Relaxed structures from a DFT study of interstitial Co in SiC (P63mc)

They can include metastable forms and reference structures, such as a clean host or a free molecule. Learned potentials proposed many of the starting structures, and made any amorphous part.

A periodic cell (C200CoSi200, charge +1, net moment 2 μB), relaxed in r2SCAN:
401
Lattice="15.3894 0 0 -7.6947 13.3276 0 0 0 20.1543" pbc="T T T"
Si 10.772 2.667 -0.002
Si -3.079 5.331 -0.002
Si 9.234 5.331 -0.002
C 0.008 0.008 1.884
C 3.078 0 1.885
C 6.147 0.008 1.884
C 9.23 0.003 1.89
C 12.314 0.003 1.89
C -1.539 2.665 1.888
C 1.536 2.654 1.884
C 4.619 2.654 1.884
C 7.694 2.665 1.888
C 10.772 2.666 1.889
C -3.079 5.331 1.889
C -0.001 5.328 1.89
C 3.078 5.251 1.852
C 6.156 5.328 1.89
C 9.234 5.331 1.889
C -4.617 7.997 1.888
C -1.543 7.998 1.89
C 1.529 7.991 1.894
C 4.626 7.991 1.894
C 7.698 7.998 1.89
C -6.145 10.666 1.884
C -3.089 10.666 1.884
C -0.07 10.702 1.852
C 3.078 10.673 1.894
C 6.225 10.702 1.852
Si 0 1.777 2.518
Si 3.078 1.772 2.519
Si 6.155 1.777 2.518
Si 9.233 1.782 2.52
Si 12.311 1.782 2.52
Si -1.543 4.44 2.52
Si 1.522 4.414 2.519
Si 4.633 4.414 2.519
Si 7.699 4.44 2.52
Si 10.772 4.443 2.521
Si 3.078 6.953 2.458
Si -3.083 7.106 2.52
Si -0.014 7.101 2.527
Si 6.169 7.101 2.527
Si 9.238 7.106 2.52
Si -4.617 9.774 2.518
Si -1.572 9.774 2.519
Si 7.727 9.774 2.519
Si 1.404 9.851 2.458
Si 4.751 9.851 2.458
Si -6.152 12.442 2.519
Si -3.083 12.442 2.519
Si -0.016 12.468 2.519
Si 3.078 12.455 2.527
Si 6.172 12.468 2.519
Co 3.078 8.885 3.341
C 0 1.777 4.415
C 3.078 1.776 4.414
C 6.156 1.777 4.415
C 9.233 1.78 4.416
C 12.312 1.78 4.416
C -1.541 4.441 4.416
C 1.538 4.438 4.413
C 4.617 4.438 4.413
C 7.696 4.441 4.416
C 10.772 4.443 4.416
C -3.081 7.107 4.416
C -0.013 7.101 4.42
C 3.078 7.075 4.436
C 6.168 7.101 4.42
C 9.236 7.107 4.416
C -4.617 9.774 4.415
C -1.544 9.776 4.413
C 1.51 9.79 4.436
C 4.645 9.79 4.436
C 7.699 9.776 4.413
C -6.155 12.44 4.414
C -3.079 12.44 4.414
C -0.004 12.443 4.413
C 6.16 12.443 4.413
C 3.078 12.454 4.42
Si 0.005 0.003 5.042
Si 3.078 0 5.041
Si 6.15 0.003 5.042
Si 9.227 0.009 5.043
Si 12.317 0.009 5.043
Si -1.539 2.666 5.041
Si 1.539 2.66 5.042
Si 4.617 2.66 5.042
Si 7.694 2.666 5.041
Si 10.772 2.667 5.041
Si -0.005 5.321 5.043
Si 3.078 5.309 5.05
Si 6.16 5.321 5.043
Si 9.235 5.33 5.041
Si 12.31 5.33 5.041
Si -4.617 7.997 5.041
Si -1.55 7.998 5.043
Si 7.705 7.998 5.043
Si -6.151 10.665 5.042
Si -3.083 10.665 5.042
Si -0.019 10.673 5.05
Si 6.175 10.673 5.05
Si 1.497 7.973 5.08
Si 4.658 7.973 5.08
Si 3.078 10.71 5.08
C 0.001 0.001 6.929
C 3.078 0 6.928
C 6.155 0.001 6.929
C 9.232 0.001 6.93
C 12.313 0.001 6.93
C -1.539 2.666 6.929
C 1.539 2.665 6.929
C 4.617 2.665 6.929
C 7.694 2.666 6.929
C 10.772 2.666 6.929
C -3.078 5.331 6.929
C 0 5.329 6.93
C 3.078 5.326 6.933
C 6.155 5.329 6.93
C 9.233 5.331 6.929
C -4.617 7.997 6.929
C -1.541 7.998 6.93
C 1.536 7.995 6.945
C 4.619 7.995 6.945
C 7.696 7.998 6.93
C -6.155 10.663 6.929
C -3.079 10.663 6.929
C -0.004 10.665 6.933
C 3.078 10.665 6.945
C 6.16 10.665 6.933
Si 1.539 0.888 7.562
Si 4.616 0.888 7.562
Si 7.693 0.89 7.562
Si 10.772 0.89 7.562
Si 13.852 0.89 7.562
Si 3.078 3.548 7.564
Si -0.001 3.552 7.562
Si 6.156 3.552 7.562
Si 9.233 3.554 7.561
Si 12.311 3.554 7.561
Si -1.541 6.219 7.562
Si 1.537 6.211 7.569
Si 4.618 6.211 7.569
Si 7.696 6.219 7.562
Si 10.772 6.22 7.561
Si -3.08 8.886 7.562
Si -0.008 8.888 7.569
Si 3.078 8.885 7.57
Si 6.163 8.888 7.569
Si 9.236 8.886 7.562
Si -4.617 11.552 7.562
Si -1.544 11.554 7.564
Si 1.532 11.556 7.569
Si 4.623 11.556 7.569
Si 7.699 11.554 7.564
C 1.539 0.889 9.455
C 4.616 0.889 9.455
C 7.694 0.889 9.455
C 10.772 0.889 9.455
C 13.851 0.889 9.455
C 0 3.554 9.455
C 3.078 3.553 9.457
C 6.156 3.554 9.455
C 9.233 3.554 9.455
C 12.311 3.554 9.455
C -1.539 6.22 9.455
C 1.539 6.218 9.459
C 4.617 6.218 9.459
C 7.694 6.22 9.455
C 10.772 6.22 9.455
C -3.078 8.885 9.455
C -0.002 8.886 9.459
C 3.078 8.885 9.459
C 6.157 8.886 9.459
C 9.234 8.885 9.455
C -4.617 11.551 9.455
C -1.54 11.551 9.457
C 1.537 11.551 9.459
C 4.618 11.551 9.459
C 7.696 11.551 9.457
Si 0 0.001 10.08
Si 3.078 0 10.079
Si 6.155 0.001 10.08
Si 9.233 0.002 10.081
Si 12.312 0.002 10.081
Si -1.54 2.666 10.079
Si 1.538 2.665 10.08
Si 4.617 2.665 10.08
Si 7.695 2.666 10.079
Si 10.772 2.666 10.079
Si -3.079 5.331 10.079
Si -0.002 5.33 10.081
Si 3.078 5.329 10.082
Si 6.157 5.33 10.081
Si 9.234 5.331 10.079
Si -4.617 7.996 10.079
Si -1.541 7.996 10.081
Si 1.538 7.996 10.082
Si 4.618 7.996 10.082
Si 7.696 7.996 10.081
Si -6.155 10.662 10.08
Si -3.079 10.662 10.08
Si -0.002 10.663 10.082
Si 3.078 10.664 10.082
Si 6.157 10.663 10.082
C 0 0 11.967
C 3.078 0 11.966
C 6.156 0 11.967
C 9.234 0.001 11.968
C 12.311 0.001 11.968
C -1.54 2.666 11.967
C 1.538 2.666 11.967
C 4.617 2.666 11.967
C 7.695 2.666 11.967
C 10.772 2.666 11.967
C -3.078 5.331 11.967
C -0.001 5.331 11.968
C 3.078 5.331 11.969
C 6.156 5.331 11.968
C 9.234 5.331 11.967
C -4.617 7.996 11.967
C -1.54 7.996 11.968
C 1.538 7.997 11.968
C 4.617 7.997 11.968
C 7.695 7.996 11.968
C -6.156 10.662 11.967
C -3.078 10.662 11.967
C -0.001 10.662 11.969
C 3.078 10.663 11.968
C 6.156 10.662 11.969
Si -0.001 1.778 12.596
Si 3.078 1.777 12.596
Si 6.156 1.778 12.596
Si 9.234 1.778 12.597
Si 12.311 1.778 12.597
Si -1.54 4.443 12.597
Si 1.538 4.442 12.597
Si 4.617 4.442 12.597
Si 7.695 4.443 12.597
Si 10.772 4.443 12.597
Si -3.079 7.108 12.597
Si -0.001 7.108 12.598
Si 3.078 7.108 12.598
Si 6.156 7.108 12.598
Si 9.234 7.108 12.597
Si -4.617 9.773 12.596
Si -1.54 9.773 12.597
Si 1.538 9.774 12.598
Si 4.617 9.774 12.598
Si 7.695 9.774 12.597
Si -6.156 12.439 12.596
Si -3.078 12.439 12.596
Si 0 12.44 12.597
Si 3.078 12.44 12.598
Si 6.156 12.44 12.597
C -0.001 1.778 14.49
C 3.078 1.777 14.491
C 6.156 1.778 14.49
C 9.234 1.777 14.493
C 12.311 1.777 14.493
C -1.54 4.443 14.493
C 1.538 4.443 14.492
C 4.617 4.443 14.492
C 7.695 4.443 14.493
C 10.772 4.443 14.493
C -3.078 7.108 14.493
C 0 7.108 14.493
C 3.078 7.108 14.493
C 6.156 7.108 14.493
C 9.234 7.108 14.493
C -4.617 9.773 14.49
C -1.539 9.773 14.492
C 1.539 9.774 14.493
C 4.617 9.774 14.493
C 7.694 9.773 14.492
C -6.156 12.439 14.491
C -3.078 12.439 14.491
C 0 12.439 14.492
C 3.078 12.439 14.493
C 6.155 12.439 14.492
Si 0 0.001 15.111
Si 3.078 0 15.111
Si 6.155 0.001 15.111
Si 9.233 0.001 15.114
Si 12.311 0.001 15.114
Si -1.539 2.666 15.114
Si 1.538 2.665 15.111
Si 4.618 2.665 15.111
Si 7.695 2.666 15.114
Si 10.772 2.666 15.115
Si -3.078 5.331 15.115
Si -0.001 5.331 15.114
Si 3.078 5.331 15.113
Si 6.156 5.331 15.114
Si 9.234 5.331 15.115
Si -4.617 7.996 15.114
Si -1.54 7.996 15.114
Si 1.538 7.997 15.113
Si 4.617 7.997 15.113
Si 7.695 7.996 15.114
Si -6.155 10.662 15.111
Si -3.079 10.662 15.111
Si -0.001 10.663 15.113
Si 3.078 10.663 15.113
Si 6.156 10.663 15.113
C 0 0.002 17
C 3.078 0 17.001
C 6.155 0.002 17
C 9.234 0.001 17.004
C 12.311 0.001 17.004
C -1.539 2.666 17.004
C 1.537 2.665 17
C 4.618 2.665 17
C 7.695 2.666 17.004
C 10.772 2.666 17.005
C -3.078 5.331 17.005
C -0.001 5.331 17.004
C 3.078 5.33 17.004
C 6.156 5.331 17.004
C 9.234 5.331 17.005
C -4.617 7.996 17.004
C -1.54 7.996 17.004
C 1.539 7.997 17.005
C 4.617 7.997 17.005
C 7.695 7.996 17.004
C -6.154 10.661 17
C -3.08 10.661 17
C -0.001 10.663 17.004
C 3.078 10.662 17.005
C 6.157 10.663 17.004
Si 1.539 0.888 17.628
Si 4.616 0.888 17.628
Si 7.694 0.889 17.631
Si 10.772 0.89 17.633
Si 13.851 0.889 17.631
Si 3.078 3.548 17.623
Si -0.001 3.554 17.631
Si 6.156 3.554 17.631
Si 9.234 3.554 17.634
Si 12.311 3.554 17.634
Si -1.54 6.219 17.633
Si 1.537 6.219 17.629
Si 4.618 6.219 17.629
Si 7.695 6.219 17.633
Si 10.772 6.22 17.634
Si -3.079 8.885 17.631
Si -0.002 8.885 17.629
Si 3.078 8.885 17.63
Si 6.157 8.885 17.629
Si 9.234 8.885 17.631
Si -4.617 11.551 17.628
Si -1.545 11.554 17.623
Si 1.538 11.553 17.629
Si 4.617 11.553 17.629
Si 7.7 11.554 17.623
C 1.54 0.888 19.525
C 4.615 0.888 19.525
C 7.694 0.889 19.529
C 10.772 0.888 19.532
C 13.851 0.889 19.529
C 3.078 3.541 19.516
C 0 3.554 19.529
C 6.155 3.554 19.529
C 9.233 3.554 19.531
C 12.311 3.554 19.531
C -1.539 6.22 19.532
C 1.539 6.218 19.53
C 4.616 6.218 19.53
C 7.694 6.22 19.532
C 10.772 6.22 19.531
C -3.079 8.886 19.529
C -0.002 8.887 19.53
C 3.078 8.885 19.532
C 6.157 8.887 19.53
C 9.234 8.886 19.529
C -4.617 11.552 19.525
C -1.55 11.557 19.516
C 1.537 11.551 19.53
C 4.619 11.551 19.53
C 7.706 11.557 19.516
Si 0.003 0.004 20.146
Si 3.078 0 20.148
Si 6.152 0.004 20.146
Si 1.537 2.661 20.146
Si 4.618 2.661 20.146
Si 3.078 5.31 20.118
Si 1.539 7.997 20.144
Si 4.616 7.997 20.144
Si -6.151 10.663 20.146
Si -3.083 10.663 20.146
Si -0.019 10.673 20.118
Si 3.078 10.662 20.144
Si 6.174 10.673 20.118
Si 9.233 0.003 20.151
Si 12.312 0.003 20.151
Si -1.54 2.666 20.152
Si 7.695 2.666 20.152
Si -0.003 5.329 20.151
Si 6.158 5.329 20.151
Si -4.617 7.996 20.152
Si -1.542 7.996 20.151
Si 7.698 7.996 20.151

A periodic cell (C200CoSi200, charge -1), relaxed in r2SCAN:
401
Lattice="15.3894 0 0 -7.6947 13.3276 0 0 0 20.1543" pbc="T T T"
Si 6.158 0 0.006
Si 9.233 0.001 0.001
Si 12.308 0 0.006
Si -1.532 2.662 0.002
Si 4.609 2.662 0.002
Si 7.693 2.666 0
Si 10.773 2.666 0
Si -3.078 5.33 0
Si -0.002 5.334 0.006
Si 3.079 5.334 0.006
Si 6.154 5.33 0
Si 9.233 5.331 -0.001
Si -4.618 7.998 0
Si -1.54 7.996 0.001
Si 1.538 7.996 0.002
Si 4.617 7.996 0.001
Si 7.695 7.998 0
Si -6.156 10.671 0.002
Si -3.077 10.66 0.006
Si -0.001 10.663 0.002
Si 3.078 10.663 0.002
Si 6.154 10.66 0.006
Co 1.538 0.889 1.279
C 9.233 0 1.89
C 4.634 2.676 1.887
C 7.698 2.666 1.89
C 10.769 2.666 1.89
C 13.832 2.676 1.887
C 1.539 2.774 1.932
C -3.08 5.334 1.89
C -0.005 5.349 1.894
C 3.082 5.349 1.894
C 6.157 5.334 1.89
C 9.233 5.331 1.889
C -4.616 7.994 1.89
C -1.539 7.997 1.89
C 1.538 8 1.892
C 4.616 7.997 1.89
C 7.693 7.994 1.89
C -3.065 10.65 1.894
C 6.142 10.65 1.894
C 9.233 10.642 1.887
C 0.002 10.661 1.892
C 3.075 10.661 1.892
C -4.524 13.274 1.932
C -1.522 13.323 1.894
C 4.599 13.323 1.894
C 7.6 13.274 1.932
Si 6.159 1.773 2.518
Si 9.233 1.777 2.518
Si 12.307 1.773 2.518
Si -1.538 4.449 2.518
Si 4.615 4.449 2.518
Si 7.694 4.443 2.518
Si 10.773 4.443 2.518
Si 1.538 4.464 2.527
Si -3.078 7.108 2.518
Si -0.003 7.114 2.52
Si 3.08 7.114 2.52
Si 6.155 7.108 2.518
Si 9.233 7.109 2.517
Si -4.612 9.773 2.518
Si -1.536 9.769 2.52
Si 1.538 9.774 2.52
Si 4.613 9.769 2.52
Si 7.688 9.773 2.518
Si -3.06 12.429 2.528
Si 0.005 12.439 2.52
Si 3.071 12.439 2.52
Si 6.137 12.429 2.527
Si -0.038 1.799 2.552
Si 3.115 1.799 2.552
Si -6.156 12.396 2.552
C -0.005 1.78 4.437
C 3.081 1.78 4.437
C 6.156 1.776 4.418
C 9.233 1.777 4.416
C 12.31 1.776 4.418
C -1.539 4.444 4.418
C 4.615 4.444 4.418
C 7.694 4.443 4.415
C 10.772 4.443 4.415
C 1.538 4.461 4.427
C -3.078 7.109 4.416
C -0.001 7.113 4.418
C 3.078 7.113 4.418
C 6.155 7.109 4.416
C 9.233 7.109 4.415
C -4.616 9.774 4.418
C -1.536 9.771 4.418
C 1.538 9.774 4.418
C 4.613 9.771 4.418
C 7.693 9.774 4.418
C -6.156 12.435 4.437
C -3.062 12.43 4.427
C 0.003 12.438 4.418
C 3.073 12.438 4.418
C 6.139 12.43 4.427
Si 9.233 0 5.039
Si -1.541 2.667 5.045
Si 1.538 2.675 5.034
Si 4.618 2.667 5.045
Si 7.694 2.665 5.037
Si 10.773 2.665 5.037
Si -3.077 5.331 5.037
Si 0 5.336 5.041
Si 3.077 5.336 5.041
Si 6.154 5.331 5.037
Si 9.233 5.331 5.036
Si -4.617 7.998 5.037
Si -1.539 7.997 5.039
Si 1.538 7.998 5.039
Si 4.616 7.997 5.039
Si 7.694 7.998 5.037
Si -6.156 10.661 5.045
Si -3.074 10.661 5.041
Si 0 10.662 5.039
Si 3.077 10.662 5.039
Si 6.151 10.661 5.041
Si -4.61 13.324 5.034
Si -1.536 13.325 5.041
Si 4.613 13.325 5.041
Si 7.686 13.324 5.034
C 3.08 -0.001 6.93
C 6.158 0.001 6.933
C 9.233 0.001 6.93
C 12.308 0.001 6.933
C 15.386 -0.001 6.93
C 1.538 2.669 6.93
C 4.619 2.668 6.934
C 7.695 2.666 6.929
C 10.771 2.666 6.929
C 13.847 2.668 6.934
C -3.079 5.332 6.929
C -0.003 5.333 6.933
C 3.08 5.333 6.933
C 6.156 5.332 6.929
C 9.233 5.331 6.928
C -4.618 7.996 6.929
C -1.54 7.997 6.93
C 1.538 7.997 6.93
C 4.617 7.997 6.93
C 7.694 7.996 6.929
C -3.078 10.66 6.933
C 0 10.662 6.93
C 3.077 10.662 6.93
C 6.155 10.66 6.933
C 9.233 10.659 6.934
Si 1.538 0.889 7.553
Si 4.617 0.889 7.558
Si 7.695 0.89 7.559
Si 10.771 0.89 7.559
Si 13.85 0.889 7.558
Si 0 3.555 7.558
Si 3.077 3.555 7.558
Si 6.156 3.555 7.559
Si 9.233 3.555 7.557
Si 12.31 3.555 7.559
Si -1.54 6.22 7.559
Si 1.538 6.22 7.559
Si 4.617 6.22 7.559
Si 7.694 6.22 7.557
Si 10.772 6.22 7.557
Si -3.079 8.885 7.559
Si -0.001 8.885 7.558
Si 3.078 8.885 7.558
Si 6.156 8.885 7.559
Si 9.233 8.884 7.559
Si -4.617 11.551 7.558
Si -1.539 11.551 7.559
Si 1.538 11.551 7.558
Si 4.616 11.551 7.559
Si 7.694 11.551 7.558
C 1.538 0.889 9.452
C 4.617 0.889 9.455
C 7.695 0.89 9.455
C 10.771 0.89 9.455
C 13.849 0.889 9.455
C -0.001 3.555 9.455
C 3.078 3.555 9.455
C 6.157 3.555 9.455
C 9.233 3.555 9.454
C 12.31 3.555 9.455
C -1.541 6.22 9.455
C 1.538 6.22 9.455
C 4.618 6.22 9.455
C 7.695 6.22 9.454
C 10.772 6.22 9.454
C -3.079 8.884 9.455
C -0.001 8.885 9.455
C 3.078 8.885 9.455
C 6.156 8.884 9.455
C 9.233 8.884 9.455
C -4.617 11.55 9.455
C -1.539 11.551 9.455
C 1.538 11.551 9.455
C 4.616 11.551 9.455
C 7.694 11.55 9.455
Si 0 0.001 10.074
Si 3.077 0.001 10.074
Si 6.156 0.001 10.076
Si 9.233 0.001 10.077
Si 12.311 0.001 10.076
Si -1.54 2.666 10.076
Si 1.538 2.666 10.074
Si 4.617 2.666 10.076
Si 7.695 2.667 10.077
Si 10.771 2.667 10.077
Si -3.079 5.332 10.077
Si -0.001 5.332 10.076
Si 3.078 5.332 10.076
Si 6.156 5.332 10.077
Si 9.233 5.331 10.077
Si -4.618 7.996 10.077
Si -1.54 7.997 10.077
Si 1.538 7.997 10.077
Si 4.617 7.997 10.077
Si 7.694 7.996 10.077
Si -6.156 10.662 10.076
Si -3.079 10.662 10.076
Si -0.001 10.663 10.077
Si 3.077 10.663 10.077
Si 6.155 10.662 10.076
C -0.001 0 11.963
C 3.078 0 11.963
C 6.157 0.001 11.964
C 9.233 0 11.966
C 12.31 0.001 11.964
C -1.541 2.667 11.964
C 1.538 2.667 11.963
C 4.617 2.667 11.964
C 7.695 2.666 11.966
C 10.771 2.666 11.966
C -3.079 5.332 11.966
C -0.001 5.332 11.964
C 3.078 5.332 11.964
C 6.156 5.332 11.966
C 9.233 5.331 11.966
C -4.617 7.996 11.966
C -1.54 7.997 11.966
C 1.538 7.997 11.966
C 4.616 7.997 11.966
C 7.694 7.996 11.966
C -6.156 10.661 11.964
C -3.078 10.661 11.964
C 0 10.662 11.966
C 3.077 10.662 11.966
C 6.155 10.661 11.964
Si -0.001 1.778 12.593
Si 3.078 1.778 12.593
Si 6.156 1.777 12.596
Si 9.233 1.777 12.598
Si 12.311 1.777 12.596
Si -1.539 4.443 12.596
Si 1.538 4.444 12.593
Si 4.616 4.443 12.596
Si 7.694 4.443 12.598
Si 10.772 4.443 12.598
Si -3.078 7.109 12.598
Si -0.001 7.109 12.596
Si 3.077 7.109 12.596
Si 6.155 7.109 12.598
Si 9.233 7.108 12.598
Si -4.617 9.774 12.596
Si -1.539 9.774 12.597
Si 1.538 9.774 12.597
Si 4.616 9.774 12.596
Si 7.694 9.774 12.596
Si -6.156 12.439 12.593
Si -3.077 12.439 12.593
Si 0 12.439 12.597
Si 3.077 12.439 12.597
Si 6.154 12.439 12.593
C -0.001 1.778 14.484
C 3.078 1.778 14.484
C 6.156 1.777 14.49
C 9.233 1.777 14.492
C 12.31 1.777 14.49
C -1.54 4.444 14.49
C 1.538 4.447 14.484
C 4.616 4.444 14.49
C 7.694 4.443 14.492
C 10.772 4.443 14.492
C -3.078 7.109 14.492
C 0 7.11 14.491
C 3.077 7.11 14.491
C 6.155 7.109 14.492
C 9.233 7.108 14.492
C -4.617 9.773 14.49
C -1.538 9.773 14.491
C 1.538 9.774 14.492
C 4.615 9.773 14.491
C 7.693 9.773 14.49
C -6.156 12.439 14.484
C -3.075 12.437 14.484
C 0.001 12.439 14.491
C 3.076 12.439 14.491
C 6.152 12.437 14.484
Si 6.156 -0.001 15.114
Si 9.233 0 15.116
Si 12.31 -0.001 15.114
Si -1.539 2.666 15.112
Si 1.538 2.67 15.106
Si 4.616 2.666 15.112
Si 7.694 2.665 15.116
Si 10.772 2.665 15.116
Si -3.078 5.331 15.116
Si 0 5.333 15.114
Si 3.077 5.333 15.114
Si 6.155 5.331 15.116
Si 9.233 5.331 15.117
Si -4.617 7.998 15.116
Si -1.539 7.997 15.116
Si 1.538 7.997 15.117
Si 4.616 7.997 15.116
Si 7.694 7.998 15.116
Si -6.156 10.663 15.112
Si -3.077 10.663 15.114
Si 0 10.662 15.117
Si 3.077 10.662 15.116
Si 6.154 10.663 15.114
Si -4.614 13.326 15.106
Si 7.691 13.326 15.106
C 6.157 0 17
C 9.233 0 17.004
C 12.309 0 17
C -1.541 2.667 16.997
C 1.538 2.672 16.983
C 4.618 2.667 16.997
C 7.694 2.666 17.004
C 10.772 2.666 17.004
C -3.078 5.332 17.004
C -0.001 5.333 17
C 3.078 5.333 17
C 6.155 5.332 17.004
C 9.233 5.331 17.004
C -4.617 7.997 17.004
C -1.539 7.997 17.004
C 1.538 7.997 17.005
C 4.616 7.997 17.004
C 7.694 7.997 17.004
C -6.156 10.661 16.997
C -3.077 10.661 17
C 0 10.662 17.005
C 3.077 10.662 17.005
C 6.154 10.661 17
C -4.612 13.325 16.983
C 7.689 13.325 16.983
Si 1.538 0.889 17.611
Si 4.616 0.889 17.629
Si 7.694 0.888 17.636
Si 10.773 0.888 17.636
Si 13.851 0.889 17.629
Si -0.001 3.554 17.629
Si 3.077 3.554 17.629
Si 6.154 3.554 17.637
Si 9.233 3.554 17.636
Si 12.313 3.554 17.637
Si -1.538 6.22 17.636
Si 1.538 6.219 17.636
Si 4.615 6.22 17.636
Si 7.694 6.22 17.636
Si 10.773 6.22 17.636
Si -3.078 8.886 17.636
Si -0.001 8.886 17.637
Si 3.077 8.886 17.637
Si 6.155 8.886 17.636
Si 9.233 8.887 17.637
Si -4.618 11.551 17.629
Si -1.541 11.552 17.636
Si 1.538 11.551 17.637
Si 4.617 11.552 17.636
Si 7.695 11.551 17.629
C 1.538 0.889 19.421
C 4.632 0.892 19.52
C 7.697 0.889 19.53
C 10.769 0.889 19.53
C 13.834 0.892 19.52
C -0.011 3.567 19.52
C 3.088 3.567 19.52
C 6.154 3.554 19.53
C 9.233 3.555 19.53
C 12.312 3.554 19.53
C -1.541 6.223 19.53
C 1.538 6.221 19.532
C 4.617 6.223 19.53
C 7.694 6.22 19.53
C 10.772 6.22 19.53
C -3.077 8.883 19.53
C 0 8.886 19.532
C 3.077 8.886 19.532
C 6.153 8.883 19.53
C 9.233 8.886 19.53
C -4.612 11.536 19.52
C 7.689 11.535 19.52
C -1.538 11.55 19.532
C 1.538 11.551 19.532
C 4.615 11.55 19.532
Si 1.538 2.704 20.128
Si -4.584 13.309 20.128
Si 7.661 13.309 20.128
